Relaxed structures from a DFT study of CCHCHCHCC adsorbed on Al-terminated Al3Ti(110)

They can include metastable forms and reference structures, such as a clean host or a free molecule. Learned potentials proposed many of the starting structures, and made any amorphous part.

A slab (Al66C6H3Ti18), relaxed in rev-vdW-DF2 with the first 48 atoms held:
93
Lattice="10.842 0 0 -2.7105 12.9145 0 0 0 25" pbc="T T F"
Al 1.355 2.152 6
Al 4.066 2.152 6
Al 6.776 2.152 6
Al 9.487 2.152 6
Al -1.355 6.457 6
Al 1.355 6.457 6
Al 4.066 6.457 6
Al 6.776 6.457 6
Al -1.355 10.762 6
Al 1.355 10.762 6
Al 4.066 10.762 6
Al 6.776 10.762 6
Al 0 0 7.355
Ti 2.711 0 7.355
Al 5.421 0 7.355
Ti 8.132 0 7.355
Ti 0 4.305 7.355
Al 2.71 4.305 7.355
Ti 5.421 4.305 7.355
Al 8.132 4.305 7.355
Al 0 8.61 7.355
Ti 2.711 8.61 7.355
Al 5.421 8.61 7.355
Ti 8.131 8.61 7.355
Al 1.355 2.152 8.71
Al 4.066 2.152 8.71
Al 6.776 2.152 8.71
Al 9.487 2.152 8.71
Al -1.355 6.457 8.71
Al 1.355 6.457 8.71
Al 4.066 6.457 8.71
Al 6.776 6.457 8.71
Al -1.355 10.762 8.71
Al 1.355 10.762 8.71
Al 4.066 10.762 8.71
Al 6.776 10.762 8.71
Ti 0 0 10.066
Al 2.711 0 10.066
Ti 5.421 0 10.066
Al 8.132 0 10.066
Al 0 4.305 10.066
Ti 2.71 4.305 10.066
Al 5.421 4.305 10.066
Ti 8.132 4.305 10.066
Ti 0 8.61 10.066
Al 2.711 8.61 10.066
Ti 5.421 8.61 10.066
Al 8.131 8.61 10.066
Al 6.771 2.143 11.432
Al 1.351 2.186 11.399
Al 4.061 2.161 11.401
Al -1.355 6.454 11.407
Al 1.348 6.464 11.409
Al 4.073 6.471 11.406
Al 6.783 6.464 11.414
Al -1.346 10.729 11.402
Al 6.763 10.723 11.376
Al 1.363 10.752 11.398
Al 4.066 10.765 11.402
Al 9.471 2.155 11.459
Al 7.997 12.821 12.715
Ti 2.642 0.001 12.794
Ti 0.02 4.29 12.769
Ti 5.437 4.325 12.763
Ti 2.716 8.587 12.776
Ti 8.139 8.636 12.815
Ti 8.047 0.031 12.926
Al 2.746 4.389 12.916
Al 8.159 4.35 12.917
Al 2.646 12.904 12.926
Al 0.014 8.575 12.983
Al 5.423 8.588 12.963
Al 1.382 10.667 14.049
Al 4.035 10.733 14.03
Al 6.749 10.711 14.041
Al 4.069 2.211 14.057
Al 6.636 2.35 14.119
Al -1.333 6.446 14.073
Al 1.367 6.441 14.076
Al 4.087 6.462 14.075
Al 6.793 6.469 14.073
Al -1.314 10.781 14.127
C 1.267 0.114 14.229
Al 9.714 2.241 14.215
Al 1.492 2.251 14.164
C 8.104 1.316 14.824
C 0.201 0.659 14.971
C 8.083 0.267 15.746
H 4.406 12.783 16.09
C 10.543 0.007 16.158
C 6.515 12.695 16.473
H -2.248 12.428 16.777
H 6.309 12.06 17.341

A slab (Al66C6H3Ti18), relaxed in rev-vdW-DF2 with the first 48 atoms held:
93
Lattice="10.842 0 0 -2.7105 12.9145 0 0 0 25" pbc="T T F"
Al 1.355 2.152 6
Al 4.066 2.152 6
Al 6.776 2.152 6
Al 9.487 2.152 6
Al -1.355 6.457 6
Al 1.355 6.457 6
Al 4.066 6.457 6
Al 6.776 6.457 6
Al -1.355 10.762 6
Al 1.355 10.762 6
Al 4.066 10.762 6
Al 6.776 10.762 6
Al 0 0 7.355
Ti 2.711 0 7.355
Al 5.421 0 7.355
Ti 8.132 0 7.355
Ti 0 4.305 7.355
Al 2.71 4.305 7.355
Ti 5.421 4.305 7.355
Al 8.132 4.305 7.355
Al 0 8.61 7.355
Ti 2.711 8.61 7.355
Al 5.421 8.61 7.355
Ti 8.131 8.61 7.355
Al 1.355 2.152 8.71
Al 4.066 2.152 8.71
Al 6.776 2.152 8.71
Al 9.487 2.152 8.71
Al -1.355 6.457 8.71
Al 1.355 6.457 8.71
Al 4.066 6.457 8.71
Al 6.776 6.457 8.71
Al -1.355 10.762 8.71
Al 1.355 10.762 8.71
Al 4.066 10.762 8.71
Al 6.776 10.762 8.71
Ti 0 0 10.066
Al 2.711 0 10.066
Ti 5.421 0 10.066
Al 8.132 0 10.066
Al 0 4.305 10.066
Ti 2.71 4.305 10.066
Al 5.421 4.305 10.066
Ti 8.132 4.305 10.066
Ti 0 8.61 10.066
Al 2.711 8.61 10.066
Ti 5.421 8.61 10.066
Al 8.131 8.61 10.066
Al 4.048 2.139 11.44
Al 1.337 2.166 11.432
Al 6.757 2.157 11.403
Al 9.463 2.171 11.395
Al 6.773 6.444 11.407
Al -1.355 6.456 11.406
Al 1.354 6.452 11.411
Al 4.075 6.457 11.414
Al 1.377 10.735 11.382
Al -1.339 10.776 11.394
Al 4.077 10.764 11.4
Al 6.774 10.762 11.401
Ti 8.111 0 12.754
Al 10.758 0.051 12.791
Ti -0.027 4.298 12.786
Ti 5.399 4.273 12.807
Ti 2.74 8.562 12.76
Ti 2.681 0.018 12.887
Al 2.711 4.309 12.9
Al 0.058 8.531 12.905
Al 5.42 8.56 12.926
Al 2.723 12.865 12.885
Al 8.102 4.298 12.982
Ti 8.149 8.748 13.042
Al 1.506 10.625 14.037
Al 4.067 10.71 14.05
Al -1.055 10.874 14.041
Al 6.769 2.107 14.056
Al 9.412 2.133 14.053
Al 1.353 6.42 14.082
Al 4.07 6.415 14.084
Al 6.762 6.424 14.079
Al 9.487 6.442 14.075
Al 6.641 10.922 14.11
Al 4.095 2.151 14.171
Al 1.212 2.452 14.214
C 2.559 1.079 14.726
C 8.233 9.831 14.743
C -0.909 12.844 15.009
C 7.843 10.416 15.999
C -1.648 12.622 16.206
H 7.171 9.817 16.636
C 8.316 11.605 16.617
H 1.218 0.487 16.962
H 7.9 11.773 17.616

A slab (Al66C6H3Ti18), relaxed in rev-vdW-DF2 with the first 48 atoms held:
93
Lattice="10.842 0 0 -2.7105 12.9145 0 0 0 25" pbc="T T F"
Al 1.355 2.152 6
Al 4.066 2.152 6
Al 6.776 2.152 6
Al 9.487 2.152 6
Al -1.355 6.457 6
Al 1.355 6.457 6
Al 4.066 6.457 6
Al 6.776 6.457 6
Al -1.355 10.762 6
Al 1.355 10.762 6
Al 4.066 10.762 6
Al 6.776 10.762 6
Al 0 0 7.355
Ti 2.711 0 7.355
Al 5.421 0 7.355
Ti 8.132 0 7.355
Ti 0 4.305 7.355
Al 2.71 4.305 7.355
Ti 5.421 4.305 7.355
Al 8.132 4.305 7.355
Al 0 8.61 7.355
Ti 2.711 8.61 7.355
Al 5.421 8.61 7.355
Ti 8.131 8.61 7.355
Al 1.355 2.152 8.71
Al 4.066 2.152 8.71
Al 6.776 2.152 8.71
Al 9.487 2.152 8.71
Al -1.355 6.457 8.71
Al 1.355 6.457 8.71
Al 4.066 6.457 8.71
Al 6.776 6.457 8.71
Al -1.355 10.762 8.71
Al 1.355 10.762 8.71
Al 4.066 10.762 8.71
Al 6.776 10.762 8.71
Ti 0 0 10.066
Al 2.711 0 10.066
Ti 5.421 0 10.066
Al 8.132 0 10.066
Al 0 4.305 10.066
Ti 2.71 4.305 10.066
Al 5.421 4.305 10.066
Ti 8.132 4.305 10.066
Ti 0 8.61 10.066
Al 2.711 8.61 10.066
Ti 5.421 8.61 10.066
Al 8.131 8.61 10.066
Al 1.378 2.169 11.426
Al 6.773 2.162 11.4
Al 9.481 2.173 11.383
Al -1.351 6.476 11.408
Al 1.355 6.454 11.412
Al 4.066 6.458 11.411
Al 6.778 6.461 11.412
Al -1.33 10.749 11.439
Al 6.776 10.748 11.403
Al 1.358 10.751 11.407
Al 4.071 10.76 11.392
Al 4.067 2.157 11.457
Al 0.134 0.04 12.679
Ti 0.089 12.878 12.723
Al 5.529 0.016 12.823
Ti 8.243 0.008 12.844
Ti -0.033 4.287 12.79
Ti 5.401 4.303 12.806
Ti 2.692 8.633 12.796
Ti 8.128 8.665 12.826
Al 2.706 4.246 13.031
Al 8.087 4.361 12.964
Al -0.002 8.646 12.993
Al 5.389 8.58 12.955
Al 6.737 2.196 14.065
Al 9.401 2.168 14.079
Al 1.246 2.273 14.119
Al 4.024 6.449 14.069
Al 1.328 6.451 14.059
Al 6.746 6.482 14.082
Al 9.468 6.47 14.066
Al 4.077 10.748 14.052
Al 1.427 10.785 14.112
Al 6.742 10.818 14.092
Al 4.074 1.945 14.174
Al -1.409 10.681 14.215
C 9.813 0.043 14.317
C -0.056 12.056 14.694
C 2.691 0.489 15.058
C 10.167 0.08 15.745
C 1.646 1.193 15.85
C 0.44 0.557 16.401
H 6.652 12.652 16.416
H 2.075 1.941 16.535
H 0.349 0.579 17.493

A slab (Al66C6H3Ti18), relaxed in rev-vdW-DF2 with the first 48 atoms held:
93
Lattice="10.842 0 0 -2.7105 12.9145 0 0 0 25" pbc="T T F"
Al 1.355 2.152 6
Al 4.066 2.152 6
Al 6.776 2.152 6
Al 9.487 2.152 6
Al -1.355 6.457 6
Al 1.355 6.457 6
Al 4.066 6.457 6
Al 6.776 6.457 6
Al -1.355 10.762 6
Al 1.355 10.762 6
Al 4.066 10.762 6
Al 6.776 10.762 6
Al 0 0 7.355
Ti 2.711 0 7.355
Al 5.421 0 7.355
Ti 8.132 0 7.355
Ti 0 4.305 7.355
Al 2.71 4.305 7.355
Ti 5.421 4.305 7.355
Al 8.132 4.305 7.355
Al 0 8.61 7.355
Ti 2.711 8.61 7.355
Al 5.421 8.61 7.355
Ti 8.131 8.61 7.355
Al 1.355 2.152 8.71
Al 4.066 2.152 8.71
Al 6.776 2.152 8.71
Al 9.487 2.152 8.71
Al -1.355 6.457 8.71
Al 1.355 6.457 8.71
Al 4.066 6.457 8.71
Al 6.776 6.457 8.71
Al -1.355 10.762 8.71
Al 1.355 10.762 8.71
Al 4.066 10.762 8.71
Al 6.776 10.762 8.71
Ti 0 0 10.066
Al 2.711 0 10.066
Ti 5.421 0 10.066
Al 8.132 0 10.066
Al 0 4.305 10.066
Ti 2.71 4.305 10.066
Al 5.421 4.305 10.066
Ti 8.132 4.305 10.066
Ti 0 8.61 10.066
Al 2.711 8.61 10.066
Ti 5.421 8.61 10.066
Al 8.131 8.61 10.066
Al 1.355 2.155 11.409
Al 4.062 2.151 11.409
Al 6.772 2.153 11.409
Al 9.477 2.158 11.409
Al 6.774 6.446 11.435
Al 1.356 6.451 11.411
Al 4.075 6.464 11.378
Al 9.484 6.458 11.392
Al -1.355 10.759 11.416
Al 1.354 10.778 11.405
Al 4.066 10.774 11.405
Al 6.769 10.756 11.409
Ti 2.701 0.014 12.785
Ti 8.127 0.004 12.789
Ti -0.011 4.3 12.769
Ti 8.131 8.623 12.783
Al 2.684 4.253 12.901
Al 8.148 4.298 12.913
Ti 5.419 4.361 12.905
Ti 2.692 8.562 12.941
Al 5.438 8.642 12.859
Al -0.034 8.665 12.894
Al 5.416 0.026 12.964
Al 10.836 0.02 12.972
Al 3.955 6.396 13.982
Al -1.352 6.463 14.036
Al 1.341 2.148 14.077
Al 4.054 2.147 14.069
Al 6.782 2.159 14.069
Al 9.476 2.153 14.069
Al 1.223 6.304 14.12
Al 6.915 6.554 14.104
Al -1.359 10.791 14.075
Al 1.337 10.808 14.061
Al 4.065 10.8 14.06
Al 6.774 10.788 14.07
C 2.597 7.685 14.772
C 5.479 5.431 14.93
C 4.724 5.756 15.945
C 2.275 7.615 16.164
H 1.46 8.278 16.495
C 3.99 5.985 17.067
C 2.883 6.871 17.174
H 4.276 5.43 17.967
H 2.46 6.977 18.176

A slab (Al66C6H3Ti18), relaxed in rev-vdW-DF2 with the first 48 atoms held:
93
Lattice="10.842 0 0 -2.7105 12.9145 0 0 0 25" pbc="T T F"
Al 1.355 2.152 6
Al 4.066 2.152 6
Al 6.776 2.152 6
Al 9.487 2.152 6
Al -1.355 6.457 6
Al 1.355 6.457 6
Al 4.066 6.457 6
Al 6.776 6.457 6
Al -1.355 10.762 6
Al 1.355 10.762 6
Al 4.066 10.762 6
Al 6.776 10.762 6
Al 0 0 7.355
Ti 2.711 0 7.355
Al 5.421 0 7.355
Ti 8.132 0 7.355
Ti 0 4.305 7.355
Al 2.71 4.305 7.355
Ti 5.421 4.305 7.355
Al 8.132 4.305 7.355
Al 0 8.61 7.355
Ti 2.711 8.61 7.355
Al 5.421 8.61 7.355
Ti 8.131 8.61 7.355
Al 1.355 2.152 8.71
Al 4.066 2.152 8.71
Al 6.776 2.152 8.71
Al 9.487 2.152 8.71
Al -1.355 6.457 8.71
Al 1.355 6.457 8.71
Al 4.066 6.457 8.71
Al 6.776 6.457 8.71
Al -1.355 10.762 8.71
Al 1.355 10.762 8.71
Al 4.066 10.762 8.71
Al 6.776 10.762 8.71
Ti 0 0 10.066
Al 2.711 0 10.066
Ti 5.421 0 10.066
Al 8.132 0 10.066
Al 0 4.305 10.066
Ti 2.71 4.305 10.066
Al 5.421 4.305 10.066
Ti 8.132 4.305 10.066
Ti 0 8.61 10.066
Al 2.711 8.61 10.066
Ti 5.421 8.61 10.066
Al 8.131 8.61 10.066
Al 1.356 2.132 11.401
Al 4.065 2.144 11.41
Al 6.783 2.155 11.414
Al 9.487 2.156 11.405
Al 1.361 6.439 11.432
Al 4.065 6.45 11.408
Al 6.768 6.455 11.402
Al 9.47 6.453 11.395
Al -1.376 10.78 11.401
Al 1.355 10.778 11.409
Al 4.061 10.765 11.394
Al 6.765 10.762 11.41
Ti 5.441 4.267 12.749
Ti 8.133 0.004 12.78
Ti 2.64 8.607 12.816
Ti 8.074 8.6 12.763
Al -0.129 8.656 12.781
Ti 0.001 12.875 12.805
Al 2.76 4.208 12.898
Al 8.113 4.267 12.898
Al 5.435 0.005 12.973
Ti 0 4.406 12.963
Al 5.381 8.591 12.987
Al 8.128 12.895 12.972
Al 6.715 6.422 14.047
Al 4.09 10.807 14.043
Al 1.382 2.108 14.064
Al 4.082 2.116 14.08
Al 6.79 2.136 14.075
Al 9.496 2.134 14.057
Al 4.123 6.336 14.066
Al 9.309 6.601 14.085
Al 6.76 10.747 14.063
Al -1.405 10.754 14.069
Al 1.364 10.771 14.107
Al 1.557 6.34 14.245
C 1.308 8.522 14.369
C -0.173 5.25 14.799
C 0.74 7.846 15.398
C -0.569 5.377 16.167
H 9.794 4.489 16.604
C 0.138 7.713 16.623
C -0.443 6.483 17.014
H 0.093 8.566 17.312
H -0.854 6.402 18.022
